Relaxed crystal structures

ZnIn2O4 (Imma), relaxed in r2SCAN:
{"group": "Imma", "cell": {"a": 6.253, "b": 6.381, "c": 8.869}, "sites": [["Zn", "4c", 0.25, 0.25, 0.25], ["In", "4e", 0, 0.25, 0.6306], ["In", "4a", 0, 0, 0], ["O", "8h", 0, 0.0229, 0.2424], ["O", "8i", 0.2344, 0.25, 0.0094]]}

CdGa2O4 (Imma), relaxed in r2SCAN:
{"group": "Imma", "cell": {"a": 5.945, "b": 6.209, "c": 8.617}, "sites": [["Cd", "4c", 0.25, 0.25, 0.25], ["Ga", "4e", 0, 0.25, 0.6404], ["Ga", "4a", 0, 0, 0], ["O", "8h", 0, -0.0141, 0.2261], ["O", "8i", 0.2358, 0.25, -0.011]]}
